Relaxed structures: amorphous SiO2/HfO2 with an oxide layer of 75% Sc and 25% Na

Each slab has the added oxide between SiO2 below and HfO2 above. Learned potentials melted, quenched and relaxed it. DFT then relaxed only its middle, for up to 12 steps.

A slab (Hf24Na2O106Sc6Si24), relaxed in r2SCAN:
162
Lattice="10.5 0 0 0 10.5 0 0 0 28" pbc="T T F"
O 4.412 6.795 5.179
O 7.144 5.593 5.28
O 6.762 8.245 5.318
O 9.366 8.758 5.327
O 7.743 0.365 5.512
O 1.712 7.989 5.509
O 1.966 5.513 5.714
Si 6.051 6.814 5.694
O 9.973 4.476 5.761
Si 2.872 6.86 5.899
Si 7.913 9.271 5.907
O 7.751 3.126 6.057
Si 8.308 4.665 6.083
Si 0.274 8.526 6.146
O 5.55 1.588 6.188
Si 7.18 1.645 6.387
Si 0.908 4.649 6.62
O 0.64 10.018 6.638
O 3.124 0.401 6.739
O 1.903 3.441 7.143
Si 4.538 0.977 7.306
O 5.881 6.712 7.305
O 10.245 7.582 7.346
O 8.402 5.485 7.481
O 3.268 7.054 7.477
Si 1.796 0.036 7.609
O 7.734 9.245 7.556
O 4.245 4.676 7.681
O 7.498 1.3 7.965
O 0.429 5.288 8.053
Si 4.544 6.226 8.063
Si 9.655 6.299 8.131
Si 3.195 3.532 8.155
O 5.365 10.351 8.156
O 4.045 2.17 8.264
O 1.057 1.199 8.503
Si 6.973 10.341 8.514
O 2.264 9.379 8.654
O 2.791 4.19 9.615
O 4.648 6.19 9.676
O 9.137 6.504 9.65
O 7.266 10.018 10.05
Si 0.882 1.271 10.164
Si 2.372 9.442 10.269
O 9.914 1.957 10.403
Si 3.817 5.072 10.527
O 3.636 10.395 10.621
O 2.643 7.894 10.696
O 0.955 10.213 10.656
O 1.977 2.091 11.041
O 7.464 2.905 10.955
O 4.892 3.866 10.995
Si 8.722 5.862 11.075
O 9.58 4.47 11.296
Si 9.065 2.897 11.38
O 7.099 5.378 11.403
Sc 3.856 1.51 11.535
Si 6.634 9.895 11.539
Si 6.382 3.908 11.675
O 3.163 5.729 11.834
O 5.88 0.784 11.893
O 6.02 8.479 11.871
O 8.806 6.998 12.172
Si 2.668 7.434 12.278
Na 1.218 4.555 12.504
O 2.266 9.093 12.75
O 7.883 10.089 12.682
O 1.158 6.911 12.77
O 9.033 2.41 12.912
Sc 7.008 7.165 12.969
O 6.084 3.281 13.155
Sc 7.214 1.541 13.312
O 3.815 7.407 13.545
O 3.667 1.161 13.564
O 10.038 9.156 13.732
Si 0.448 7.829 13.906
O 6.19 5.852 14.128
Si 8.531 9.566 14.128
Hf 2.824 9.954 14.371
O 9.883 6.792 14.571
Na 10.25 2.039 14.728
O 7.595 8.346 14.692
Sc 4.563 2.496 14.767
O 3.516 4.285 14.774
Hf 4.408 6.028 14.795
O 6.069 1.187 14.903
O 0.533 4.354 14.904
O 1.586 8.165 15.041
O 8.45 0.351 15.109
O 1.481 0.607 15.075
Si 10.197 5.563 15.507
Sc 2.124 4.079 16.39
O 8.821 5.395 16.395
O 3.262 2.285 16.453
O 3.335 6.45 16.502
O 3.285 9.592 16.498
Hf 7.011 1.022 16.69
O 5.758 2.874 16.712
O 5.896 6.048 16.699
Sc 6.998 7.851 16.735
O 8.3 2.713 16.754
O 0.687 6.11 16.752
O 6.112 9.613 16.826
O 0.695 2.559 16.886
Hf 1.805 0.827 17.07
Hf 1.897 7.894 17.063
O 0.667 9.565 17.052
Hf 7.141 4.345 17.198
O 8.653 7.851 17.83
O 8.574 0.571 18.01
O 3.32 4.363 18.097
Hf 4.577 9.622 18.23
Hf 4.396 2.603 18.264
Hf 9.748 2.606 18.27
Hf 9.802 5.979 18.345
Hf 4.463 6.154 18.274
Hf 9.728 9.527 18.363
O 3.311 0.801 18.516
O 3.318 7.938 18.538
O 5.853 0.974 18.597
O 8.444 4.411 18.7
O 5.843 7.809 18.685
O 0.496 0.891 18.796
O 0.47 4.345 18.753
O 5.784 4.394 18.78
O 0.567 7.703 18.776
O 4.646 2.602 20.417
O 9.9 2.601 20.393
O 4.645 6.101 20.416
O 9.899 6.099 20.393
O 4.645 9.601 20.417
O 9.898 9.6 20.393
O 1.928 2.594 20.602
O 7.173 2.603 20.6
O 1.927 6.096 20.599
O 7.172 6.101 20.601
O 1.928 9.597 20.602
O 7.17 9.602 20.603
Hf 0.813 0.846 20.881
Hf 6.058 0.852 20.898
Hf 0.813 4.345 20.878
Hf 6.058 4.351 20.899
Hf 0.813 7.846 20.878
Hf 6.058 7.85 20.898
Hf 3.393 2.595 22
Hf 8.65 2.6 21.98
Hf 3.392 6.095 21.998
Hf 8.65 6.099 21.98
Hf 3.393 9.595 22
Hf 8.649 9.6 21.98
O 9.941 0.85 22.348
O 9.944 4.347 22.349
O 9.942 7.851 22.347
O 2.245 0.845 22.421
O 4.688 0.849 22.372
O 7.502 0.853 22.415
O 2.245 4.345 22.416
O 4.689 4.349 22.374
O 7.504 4.352 22.416
O 2.245 7.845 22.416
O 4.689 7.847 22.373
O 7.503 7.85 22.415

A slab (Hf24Na2O106Sc6Si24), relaxed in r2SCAN:
162
Lattice="10.5 0 0 0 10.5 0 0 0 29" pbc="T T F"
O 4.008 6.889 5.447
O 0.987 2.714 5.585
O 1.86 5.415 5.573
O 1.375 8.033 5.631
O 0.278 0.039 5.777
O 5.607 4.732 5.817
O 6.736 7.254 5.832
Si 2.464 6.873 6.043
O 9.162 8.438 5.985
Si 5.41 6.345 6.141
O 5.872 1.86 6.168
Si 0.933 4.253 6.206
O 9.908 4.815 6.312
Si 0.179 8.973 6.284
Si 1.073 1.298 6.436
O 6.916 9.828 6.43
Si 6.163 3.413 6.634
Si 7.649 8.38 6.622
O 2.594 0.757 6.658
O 7.766 3.491 6.653
Si 6.219 0.589 7.165
Si 8.824 4.387 7.452
O 1.383 4.031 7.736
O 5.21 6.527 7.74
O 2.664 7.051 7.663
O 4.829 0.07 7.861
O 0.377 8.959 7.882
O 0.527 1.597 7.966
Si 3.307 0.58 8.113
O 5.564 3.476 8.135
O 8.032 5.595 8.132
O 7.77 8.082 8.233
O 7.292 1.156 8.277
Si 3.836 6.4 8.591
O 3.392 2.081 8.735
Si 0.557 3.048 8.715
O 9.531 3.603 8.693
O 3.46 4.846 8.713
Si 4.21 3.451 8.999
O 2.446 10.055 9.075
Si 7.975 6.796 9.181
Si 1.013 9.295 9.327
Si 7.228 1.148 9.888
O 9.384 6.868 9.922
O 4.162 7.214 9.936
O 1.194 3.026 10.191
O 6.758 6.538 10.21
O 1.267 7.942 10.181
O 10.408 10.096 10.212
O 5.863 1.047 10.545
O 4.665 3.536 10.546
O 8.643 1.382 10.611
O 0.913 5.497 10.931
Si 0.19 6.935 10.874
Si 5.396 6.972 10.967
Si 9.326 0.034 11.337
O 7.925 9.655 11.43
Si 1.28 4.029 11.486
O 5.734 8.236 11.882
Si 4.393 4.263 11.979
O 4.821 5.839 11.966
Na 4.428 1.372 12.092
O 2.769 4.066 12.148
O 10.189 7.411 12.316
O 0.214 3.465 12.54
Si 6.871 9.165 12.621
O 10.015 0.117 12.777
O 5.3 3.581 13.075
O 5.851 10.244 13.299
O 7.725 8.352 13.692
O 7.618 5.583 13.885
Hf 9.19 6.786 13.932
Si 10.463 3.718 14.15
Na 5.744 6.826 14.135
Sc 6.947 3.767 14.269
O 4.127 1.457 14.37
O 10.457 5.305 14.382
Hf 0.114 9.802 14.538
Si 5.522 0.673 14.643
O 9.008 3.111 14.574
O 6.847 1.588 14.68
O 1.144 2.944 14.943
O 1.954 10.307 15.127
O 10.194 8.017 15.177
Sc 2.544 1.764 15.565
O 9.747 0.323 15.882
O 4.519 7.416 15.857
Sc 8.375 1.774 15.991
O 5.216 10.268 15.957
Sc 3.408 8.924 16.055
O 6.497 3.823 16.162
O 1.791 8.46 17.361
O 7.13 1.353 17.504
O 1.694 2.012 17.467
O 4.431 1.967 17.702
O 9.572 2.135 17.69
O 4.186 5.281 17.676
O 1.526 5.411 17.688
O 9.553 5.356 17.706
Sc 5.251 7.166 17.731
Sc 0.228 0.264 17.892
Hf 5.568 3.849 17.879
O 9.745 8.934 17.882
O 4.171 9.065 17.878
Hf 0.313 7.133 17.97
Hf 5.632 0.062 18.111
Hf 0.415 3.714 18.063
O 6.712 8.7 18.085
O 6.647 5.81 18.256
O 1.773 0.123 19.2
Hf 3.006 1.899 19.191
Hf 8.172 1.853 19.245
Hf 8.245 5.282 19.229
Hf 2.921 5.386 19.233
Hf 8.281 9.048 19.249
O 7.048 3.525 19.251
Hf 2.753 8.842 19.279
O 1.756 3.598 19.506
O 9.554 0.255 19.639
O 4.16 7.138 19.637
O 9.213 7.141 19.633
O 1.516 7.174 19.57
O 4.283 0.241 19.728
O 7.005 0.194 19.661
O 4.254 3.676 19.714
O 9.579 3.655 19.706
O 3.088 1.911 21.372
O 8.338 1.914 21.361
O 3.088 5.41 21.372
O 8.342 5.416 21.358
O 3.084 8.918 21.372
O 8.338 8.925 21.358
O 0.37 1.915 21.563
O 5.616 1.912 21.566
O 0.37 5.413 21.56
O 5.616 5.416 21.558
O 0.367 8.917 21.565
O 5.614 8.915 21.559
Hf 9.754 0.167 21.846
Hf 9.755 3.663 21.843
Hf 9.757 7.165 21.841
Hf 4.499 0.164 21.855
Hf 4.503 3.663 21.852
Hf 4.502 7.165 21.853
Hf 7.093 1.913 22.948
Hf 7.092 5.416 22.943
Hf 7.091 8.916 22.944
Hf 1.839 1.912 22.958
Hf 1.839 5.41 22.956
Hf 1.838 8.914 22.959
O 3.135 0.163 23.334
O 8.387 0.167 23.321
O 3.136 3.66 23.328
O 8.386 3.666 23.314
O 3.137 7.163 23.328
O 8.389 7.168 23.311
O 0.692 0.165 23.379
O 5.946 0.162 23.377
O 0.691 3.664 23.379
O 5.947 3.668 23.374
O 0.694 7.162 23.374
O 5.948 7.166 23.372

A slab (Hf24Na2O106Sc6Si24), relaxed in r2SCAN:
162
Lattice="10.5 0 0 0 10.5 0 0 0 28" pbc="T T F"
O 7.545 0.778 5.002
O 10.329 0.141 5.118
O 1.851 8.677 5.23
O 4.796 1.503 5.346
O 2.401 5.958 5.448
O 2.276 0.732 5.496
O 6.737 3.185 5.514
Si 8.825 0.057 5.731
O 4.416 7.71 5.731
O 8.548 8.969 5.725
Si 6.364 1.635 5.759
Si 1.202 10.078 5.823
O 6.147 5.694 5.926
Si 2.773 7.508 5.883
O 2.776 3.269 6.006
Si 3.366 1.736 6.113
Si 2.027 4.667 6.416
O 0.393 4.509 6.462
Si 6.69 4.343 6.626
O 9.346 6.672 6.667
Si 5.548 6.995 6.687
Si 8.456 7.984 6.991
O 8.212 4.478 7.169
O 6.854 7.806 7.199
O 8.913 0.657 7.263
O 6.475 1.238 7.341
Si 9.656 5.201 7.277
O 0.888 9.844 7.414
O 2.497 7.604 7.483
O 3.584 1.217 7.628
O 5.593 3.934 7.769
O 2.55 5.073 7.904
O 4.798 6.534 8.048
Si 7.773 1.135 8.325
O 9.142 8.653 8.296
Si 3.217 6.475 8.394
Si 0.05 9.358 8.716
O 10.115 5.268 8.825
O 8.238 2.49 9.037
Si 3.696 0.913 9.159
O 4.667 10.142 9.336
Si 5.288 3.673 9.362
O 7.221 0.159 9.509
O 5.037 1.984 9.646
O 1.186 8.572 9.633
O 9.903 10.406 9.818
O 3.889 4.231 9.896
O 3.107 6.838 9.926
O 2.375 0.973 10.045
Si 5.811 0.412 10.217
O 6.602 4.155 10.187
Si 10.296 5.161 10.43
Si 7.923 3.167 10.501
O 1.335 4.775 10.712
Si 2.357 8.054 10.735
O 9.186 4.078 10.926
Si 2.853 4.378 11.211
O 9.793 6.491 11.25
O 3.406 9.038 11.399
Si 9.817 10.36 11.469
Si 1.892 1.335 11.612
O 7.51 2.142 11.591
O 5.435 0.397 11.723
O 2.539 2.829 11.715
O 0.278 1.164 11.783
O 1.667 7.165 11.901
Na 7.22 5.992 12.041
O 0.022 9.024 12.017
O 8.367 10.214 12.233
Si 0.142 7.437 12.314
O 3.675 4.898 12.452
O 2.614 0.656 12.855
Hf 4.145 9.88 13.234
Sc 6.59 1.429 13.308
O 7.948 7.634 13.38
O 5.849 3.383 13.592
Si 7.859 9.232 13.561
Sc 3.73 2.95 13.676
O 6.314 9.711 13.727
O 10.497 7.136 13.872
Na 4.137 6.311 14.211
O 3.078 8.542 14.15
O 4.728 1.126 14.335
O 2.153 3.522 14.471
O 7.801 1.942 14.847
O 9.039 4.875 14.775
O 8.8 9.656 14.798
Hf 7.231 3.993 14.932
Sc 0.412 3.698 15.176
O 6.315 5.773 15.222
Hf 1.477 7.889 15.224
Sc 8.761 6.902 15.278
O 2.283 6.237 15.582
O 0.19 1.837 15.786
Hf 8.966 0.724 16.214
O 10.207 7.51 16.476
Sc 5.265 0.667 16.57
O 2.006 9.037 16.732
O 4.571 9.441 16.704
O 6.837 3.815 16.812
O 3.451 1.526 16.856
Sc 1.627 0.676 17.016
O 0.638 4.459 16.971
O 3.941 4.312 17.122
O 10.344 10.194 17.135
O 7.241 10.454 17.074
Hf 5.775 5.651 17.277
O 7.185 7.168 17.408
Hf 2.378 5.622 17.504
O 4.2 6.819 17.685
O 8.935 2.079 17.879
Hf 0.345 8.61 18.339
Hf 3.593 8.665 18.282
O 5.498 1.929 18.373
Hf 3.594 2.796 18.429
Hf 7.161 8.894 18.376
O 1.611 1.966 18.501
Hf 0.069 3.291 18.525
O 1.774 7.19 18.55
Hf 7.221 3.005 18.619
O 5.817 4.59 18.997
O 8.985 9.256 19.025
O 1.959 9.822 18.977
O 2.041 4.345 19.051
O 8.897 4.338 19.05
O 5.381 9.475 19.068
O 7.22 3.206 20.648
O 0.21 8.456 20.646
O 3.719 8.454 20.646
O 7.229 8.456 20.646
O 0.217 3.205 20.653
O 3.718 3.204 20.65
O 0.217 0.483 20.84
O 3.718 0.48 20.841
O 7.22 0.483 20.837
O 0.216 5.73 20.842
O 3.717 5.729 20.843
O 7.218 5.732 20.837
Hf 1.965 4.615 21.136
Hf 5.468 4.616 21.132
Hf 8.966 4.614 21.133
Hf 1.965 9.869 21.129
Hf 5.471 9.867 21.127
Hf 8.968 9.864 21.131
Hf 0.217 1.949 22.235
Hf 7.22 1.95 22.231
Hf 3.719 1.951 22.232
Hf 0.215 7.203 22.23
Hf 3.718 7.202 22.229
Hf 7.22 7.202 22.228
O 1.968 3.244 22.608
O 5.47 3.244 22.603
O 8.964 3.242 22.607
O 1.964 8.495 22.597
O 5.47 8.494 22.597
O 8.969 8.493 22.608
O 1.967 0.803 22.656
O 5.469 0.802 22.655
O 8.968 0.799 22.658
O 1.966 6.055 22.657
O 5.468 6.054 22.656
O 8.965 6.05 22.658

A slab (Hf24Na2O106Sc6Si24), relaxed in r2SCAN:
162
Lattice="10.5 0 0 0 10.5 0 0 0 28" pbc="T T F"
O 3.939 5.173 5.146
O 6.318 6.711 5.124
O 8.316 8.392 5.302
O 9.181 1.003 5.444
O 1.421 1.264 5.377
O 1.202 4.577 5.442
O 3.978 0.631 5.578
O 8.992 4.563 5.64
O 10.44 6.802 5.65
O 5.67 9.144 5.61
O 0.269 9.429 5.578
O 6.534 1.057 5.802
Si 5.37 5.598 5.815
Si 6.825 8.054 5.885
Si 0.126 0.5 5.961
O 6.305 4.277 5.972
Si 2.709 4.539 6.034
Si 9.786 8.22 6.008
Si 10.389 5.257 6.123
Si 2.78 1.459 6.247
Si 5.329 0.082 6.253
O 3.137 3.019 6.331
Si 7.97 1.132 6.525
Si 7.769 4.099 6.63
O 8.038 2.604 7.16
O 4.993 6.322 7.216
O 2.613 5.385 7.418
O 7.034 8.044 7.514
O 0.086 0.824 7.573
O 9.595 8.329 7.624
O 8.042 10.459 7.637
O 2.591 0.856 7.747
O 10.423 5.112 7.757
O 5.168 0.045 7.876
O 7.86 4.992 7.98
Si 8.206 8.943 8.202
Si 3.793 6.082 8.259
Si 1.27 0.757 8.674
Si 9.235 4.966 8.849
O 3.409 7.51 8.971
O 4.207 5.148 9.447
Si 5.131 0.165 9.471
O 9.405 3.528 9.529
O 1.467 9.904 9.496
Na 2.945 3.515 9.692
O 0.996 1.957 9.772
O 8.188 9.036 9.813
O 9.069 0.976 9.885
O 4.218 1.421 10.018
O 6.56 0.562 10.071
O 9.137 5.977 10.09
O 4.585 9.351 10.218
Si 9.924 2.247 10.252
Si 3.798 7.939 10.482
Si 7.973 10.486 10.565
Si 1.696 9.654 11.079
O 2.34 8.209 11.231
Si 3.844 1.474 11.602
Si 8.592 6.105 11.64
O 7.049 6.598 11.631
O 4.59 7.232 11.701
O 2.751 0.224 11.791
O 0.39 10.221 11.817
O 9.996 2.438 11.865
O 2.853 2.707 11.873
O 8.153 10.477 12.141
O 9.507 7.23 12.321
Sc 1.271 1.634 12.404
O 8.604 4.692 12.472
Si 5.814 6.779 12.649
O 4.979 1.261 12.693
Sc 9.536 9.106 12.916
Sc 8.397 2.921 13.164
O 5.498 5.499 13.572
O 6.231 7.955 13.784
Na 0.472 6.473 14.038
O 0.613 8.699 13.97
O 1.434 1.646 14.324
O 6.728 2.697 14.326
Hf 5.128 1.419 14.674
O 8.296 9.417 14.666
O 9.442 2.57 14.847
Si 7.427 8.025 14.868
O 8.354 6.718 14.955
Sc 5.917 4.414 15.093
Sc 1.886 9.219 15.194
O 3.764 10.417 15.17
Si 0.222 1.68 15.35
O 4.274 3.013 15.369
O 2.582 7.376 15.49
O 10.477 0.147 15.811
O 7.185 8.333 16.493
O 7.452 4.631 16.596
O 5.636 1.026 16.73
Hf 8.76 9.886 16.665
O 0.467 2.448 16.761
O 4.924 5.093 16.842
O 2.373 4.878 16.909
Sc 8.773 6.51 16.942
O 10.075 4.994 16.952
Hf 3.487 6.673 17.035
O 9.919 8.272 16.987
O 8.303 1.338 17.091
O 4.729 8.342 17.099
Hf 8.924 3.276 17.155
Hf 3.973 10.233 17.172
Hf 3.554 3.329 17.341
O 2.145 9.347 17.368
O 2.848 1.394 17.552
Hf 6.278 4.9 18.438
Hf 0.976 5.029 18.439
Hf 6.677 1.24 18.478
Hf 1.067 1.629 18.529
O 7.429 6.598 18.466
O 2.111 6.827 18.481
Hf 6.236 8.259 18.453
Hf 0.752 8.396 18.488
O 7.579 9.888 18.473
O 7.473 3.17 18.65
O 4.924 3.237 18.821
O 10.116 3.171 18.928
O 2.148 3.347 18.875
O 5.046 10.236 18.948
O 10.466 10.313 18.87
O 4.929 6.603 18.963
O 10.157 6.652 18.98
O 0.873 1.437 20.586
O 6.123 1.438 20.588
O 0.873 4.947 20.584
O 6.124 4.943 20.588
O 0.875 8.444 20.585
O 6.124 8.444 20.588
O 3.596 1.447 20.782
O 8.845 1.448 20.782
O 3.596 4.947 20.783
O 8.845 4.947 20.78
O 3.596 8.446 20.781
O 8.847 8.445 20.781
Hf 4.71 3.197 21.075
Hf 9.959 3.198 21.071
Hf 4.711 6.698 21.072
Hf 9.962 6.697 21.069
Hf 4.712 10.197 21.071
Hf 9.962 10.197 21.069
Hf 2.126 1.444 22.171
Hf 7.376 1.444 22.172
Hf 2.125 4.946 22.17
Hf 7.376 4.946 22.173
Hf 2.125 8.445 22.17
Hf 7.377 8.445 22.172
O 0.833 3.198 22.54
O 6.083 3.196 22.546
O 0.832 6.698 22.542
O 6.083 6.7 22.544
O 0.832 10.196 22.542
O 6.083 10.197 22.544
O 3.273 3.196 22.598
O 8.524 3.197 22.598
O 3.273 6.696 22.596
O 8.525 6.694 22.596
O 3.273 10.196 22.595
O 8.524 10.195 22.595

A slab (Hf24Na2O106Sc6Si24), relaxed in r2SCAN:
162
Lattice="10.5 0 0 0 10.5 0 0 0 29" pbc="T T F"
O 1.486 5.811 5.337
O 1.448 0.438 5.63
O 2.027 2.975 5.592
O 0.643 8.482 5.693
O 9.312 0.175 6.011
O 3.98 1.221 6.008
Si 1.259 4.335 6.05
O 10.128 4.132 6.089
O 6.756 0.891 6.173
Si 1.515 7.2 6.246
Si 2.407 1.551 6.326
O 5.111 9.277 6.254
Si 0.287 9.986 6.252
O 3.102 7.544 6.459
Si 5.26 0.381 6.579
Si 8.188 0.898 6.985
Si 4.492 8.036 7.137
O 8.543 2.497 7.312
Si 9.067 4.085 7.345
O 7.865 5.227 7.266
O 5.612 6.841 7.333
O 1.867 4.511 7.553
O 0.76 6.857 7.652
O 0.387 9.993 7.875
O 2.063 1.444 7.956
Si 6.961 6.324 8.132
O 5.217 0.581 8.179
O 8.077 10.421 8.331
Si 0.943 5.465 8.473
O 10.018 4.666 8.596
O 7.754 7.709 8.564
O 4.125 8.691 8.594
Si 0.948 0.635 8.877
Si 7.732 9.162 9.309
Si 4.861 9.972 9.287
O 10.391 1.742 9.421
O 6.734 5.467 9.498
O 1.562 5.847 9.892
O 6.229 9.363 9.894
O 8.193 3.148 10.063
O 1.542 10.277 10.091
Si 9.483 2.31 10.649
Si 7.412 4.489 10.607
O 4.089 10.493 10.581
O 8.613 9.225 10.652
Si 2.613 0.17 11.224
Si 2.015 5.793 11.431
O 2.372 1.74 11.476
O 6.208 4.038 11.534
O 8.521 5.326 11.501
O 9.122 1.081 11.601
O 10.273 3.381 11.596
O 2.843 4.425 11.611
O 2.819 7.106 11.922
Si 8.531 10.136 12.029
Si 9.812 4.745 12.325
Si 2.902 2.986 12.357
O 0.648 5.715 12.352
Na 5.715 8.623 12.407
O 2.473 9.703 12.495
O 4.426 2.679 12.728
O 7.147 10.278 12.817
Si 5.853 3.42 13.008
O 9.469 9.345 13.122
Si 2.722 8.214 13.169
O 6.891 2.349 13.521
O 1.934 3.035 13.644
O 7.33 7.675 13.659
O 9.421 4.835 13.891
O 5.862 4.742 13.979
O 4.081 8.3 14.01
O 1.472 7.786 14.076
Sc 7.58 5.82 14.297
Si 8.53 8.582 14.255
Sc 6.907 0.783 14.745
Sc 0.536 6.072 14.732
O 9.495 7.466 14.952
Si 2.377 3.327 15.188
O 3.983 3.246 15.303
O 8.222 9.7 15.433
O 1.729 4.739 15.617
Na 3.739 0.832 15.698
Sc 0.602 8.723 15.865
Sc 5.086 4.754 16.038
O 5.68 9.983 16.013
O 6.958 5.913 16.075
Sc 4.195 8.285 16.091
O 6.941 2.131 16.246
O 1.843 2.17 16.178
O 3.865 6.307 16.299
O 2.419 9.489 16.276
O 0.96 6.913 16.535
Hf 7.135 9.483 17.413
O 5.787 7.797 17.607
Hf 2.253 5.931 17.749
O 0.102 9.288 17.7
O 3.593 4.226 17.804
O 6.12 4.363 17.855
O 8.679 4.487 17.891
O 8.375 7.898 17.851
O 8.244 0.713 18.037
O 3.551 0.835 17.983
Hf 7.521 2.717 17.986
Hf 2.322 2.564 18.095
Hf 7.301 6.166 18.067
O 3.089 7.934 18.145
O 1.09 4.105 18.404
Hf 2.055 9.809 18.39
O 1.009 1.196 18.672
O 0.638 6.402 19.145
O 5.945 9.774 19.103
Hf 9.756 0.622 19.445
O 6.049 2.421 19.382
Hf 4.802 4.376 19.442
Hf 9.97 4.633 19.422
Hf 4.691 7.84 19.392
Hf 9.923 8.017 19.352
Hf 4.814 0.835 19.536
O 5.941 6.168 19.614
O 9.018 2.626 19.754
O 3.437 6.003 19.774
O 3.458 2.648 19.92
O 8.66 6.19 19.872
O 0.748 9.485 19.964
O 8.616 9.532 19.986
O 3.497 9.637 19.965
O 4.594 0.852 21.565
O 9.84 0.862 21.553
O 4.598 4.355 21.563
O 9.842 4.359 21.557
O 4.598 7.847 21.568
O 9.845 7.856 21.558
O 2.067 0.847 21.749
O 7.313 0.862 21.757
O 2.067 4.347 21.751
O 7.315 4.364 21.762
O 2.071 7.846 21.756
O 7.316 7.859 21.76
Hf 3.183 2.599 22.042
Hf 8.429 2.612 22.042
Hf 3.185 6.095 22.046
Hf 8.431 6.111 22.046
Hf 3.184 9.598 22.047
Hf 8.428 9.611 22.04
Hf 0.594 0.85 23.137
Hf 0.595 4.348 23.14
Hf 0.596 7.848 23.141
Hf 5.845 0.857 23.151
Hf 5.844 4.357 23.152
Hf 5.846 7.855 23.155
O 4.551 2.607 23.519
O 9.801 2.607 23.513
O 4.548 6.099 23.528
O 9.799 6.106 23.519
O 4.547 9.604 23.526
O 9.798 9.611 23.511
O 1.743 2.596 23.564
O 6.993 2.609 23.573
O 1.74 6.095 23.565
O 6.993 6.111 23.578
O 1.738 9.597 23.564
O 6.99 9.609 23.57

A slab (Hf24Na2O106Sc6Si24), relaxed in r2SCAN:
162
Lattice="10.5 0 0 0 10.5 0 0 0 29" pbc="T T F"
O 1.109 0.936 5.45
O 3.78 10.468 5.371
O 6.567 9.819 5.63
O 9.047 0.356 5.66
O 8.426 7.992 5.788
Si 2.573 0.771 6.13
Si 8.095 9.594 6.162
Si 10.237 1.318 6.285
O 10.096 2.97 6.295
O 6.473 6.124 6.287
Si 5.128 10.182 6.295
O 3.135 2.263 6.469
O 8.878 5.301 6.534
Si 7.968 6.648 6.644
O 5.051 3.951 6.814
O 5.435 1.147 6.977
O 4.681 8.892 7.18
Si 4.541 2.48 7.265
Si 9.962 4.317 7.257
Si 5.628 5.337 7.437
O 0.673 5.413 7.536
O 2.347 10.496 7.566
O 10.433 0.871 7.839
O 8.275 9.634 7.775
O 4.578 6.407 8.045
O 2.32 7.533 7.955
O 7.896 7.128 8.213
Si 3.906 7.888 8.194
Si 0.96 6.769 8.43
O 10.276 7.886 8.418
O 6.603 4.826 8.636
Si 1.273 0.52 8.67
O 9.624 3.639 8.704
Si 8.754 8.41 8.726
O 4.354 2.448 8.871
Si 7.92 4.076 9.42
O 1.965 1.768 9.488
O 4.06 8.194 9.788
O 7.005 2.794 9.95
O 1.002 6.34 9.944
O 1.118 9.958 9.876
Si 3.15 2.694 10.037
O 2.52 4.145 10.106
O 5.805 0.397 10.238
Si 5.648 1.919 10.249
O 8.401 8.708 10.25
O 8.541 4.971 10.615
Si 1.783 5.345 10.907
O 4.327 2.455 11.155
Si 3.672 7.668 11.29
O 8.702 0.448 11.502
O 2.986 6.22 11.478
Si 1.252 9.649 11.485
O 9.582 2.9 11.709
Si 8.868 9.315 11.686
O 2.62 8.817 11.82
O 10.415 8.823 11.847
Si 9.53 4.527 11.883
O 0.645 4.844 11.896
Na 5.907 9.646 12.018
O 5.028 7.464 12.17
O 1.199 0.493 12.402
Si 8.706 1.77 12.423
O 7.269 2.441 12.819
O 7.98 8.905 12.93
O 5.85 4.894 13.078
O 8.92 5.105 13.21
Si 5.272 6.399 13.495
O 9.487 1.311 13.819
Si 6.441 3.553 13.812
Si 0.575 0.646 13.928
O 3.812 6.339 14.159
O 5.234 2.619 14.35
O 5.58 9.885 14.262
O 6.325 7.101 14.466
O 0.521 9.714 14.624
O 1.36 1.83 14.662
Sc 7.25 8.79 14.785
O 0.404 6.307 14.871
O 7.468 3.841 15.042
Na 3.658 8.788 14.952
Sc 9.073 5.551 15.128
Sc 2.283 5.869 15.293
Hf 5.37 0.956 15.396
Sc 8.51 2.142 15.695
O 8.705 7.526 15.794
Sc 0.272 8.147 15.82
O 7.333 0.53 15.877
O 3.614 0.367 15.985
O 2.393 4.091 16.173
O 9.767 3.745 16.278
Hf 0.992 2.579 16.432
O 2.207 7.545 16.37
O 10.005 1.181 16.728
O 4.963 2.147 17.604
O 9.988 8.938 17.61
O 7.281 5.694 17.668
O 9.868 5.861 17.713
O 7.401 9.134 17.735
O 7.868 2.279 17.785
O 4.342 5.717 17.798
O 4.684 9.162 17.774
O 2.235 2.048 17.888
Hf 8.619 0.266 18.023
Hf 3.502 0.453 17.973
Hf 3.481 3.847 17.963
Hf 8.442 7.401 18.012
Hf 8.543 4.168 18.169
Sc 3.281 7.66 18.16
O 2.14 9.651 18.443
O 1.918 4.493 18.863
Hf 5.797 5.732 19.28
O 1.705 7.323 19.333
Hf 5.956 9.161 19.329
O 7.079 0.443 19.436
Hf 6.071 2.198 19.359
Hf 0.535 5.694 19.389
Hf 0.528 9.055 19.38
O 7 4.004 19.519
O 7.006 7.391 19.503
O 9.764 0.174 19.649
O 4.529 3.838 19.731
O 9.686 4.117 19.74
O 4.552 0.502 19.753
O 4.532 7.46 19.805
O 9.654 7.464 19.771
O 0.418 2.179 21.441
O 5.671 2.18 21.447
O 0.422 5.675 21.439
O 5.671 5.681 21.448
O 0.42 9.176 21.441
O 5.674 9.176 21.445
O 3.146 2.182 21.643
O 8.392 2.18 21.635
O 3.144 5.683 21.642
O 8.394 5.683 21.634
O 3.143 9.184 21.643
O 8.396 9.18 21.635
Hf 4.26 0.432 21.934
Hf 9.509 0.432 21.923
Hf 4.26 3.934 21.932
Hf 9.508 3.931 21.921
Hf 4.258 7.434 21.933
Hf 9.51 7.431 21.922
Hf 1.672 2.181 23.027
Hf 6.926 2.179 23.029
Hf 1.672 5.679 23.028
Hf 6.927 5.681 23.029
Hf 1.671 9.18 23.029
Hf 6.928 9.178 23.029
O 0.38 0.431 23.396
O 5.633 0.43 23.404
O 0.379 3.932 23.395
O 5.632 3.934 23.404
O 8.073 3.931 23.448
O 0.378 7.431 23.396
O 5.632 7.436 23.403
O 2.819 0.432 23.458
O 8.075 0.43 23.451
O 2.82 3.931 23.455
O 2.818 7.431 23.456
O 8.075 7.429 23.452
